Relaxed point defects in AcSn3 (P63/mmc)

Each is one defect in a periodic cell, named by the atoms that it adds and removes. Nearby atoms may have rearranged, and its site needn't be the most stable one. Unless it was free, the lattice is the bulk crystal's, which may come from another functional.

One interstitial H atom (Ac2HSn6), relaxed in r2SCAN with the lattice free:
9
Lattice="0.0075 -0.0014 -5.7089 -6.9962 -0.0745 0.0088 -3.4333 6.1032 0.0064" pbc="T T T"
Sn -3.287 4.405 -4.356
Sn -5.365 0.904 -4.281
Sn -1.468 0.97 -4.186
Ac -6.808 4.072 -4.08
H -4.752 3.761 -2.83
Ac -3.503 2.172 -1.487
Sn -8.853 5.252 -1.391
Sn -6.968 1.828 -1.284
Sn -4.976 5.384 -1.215
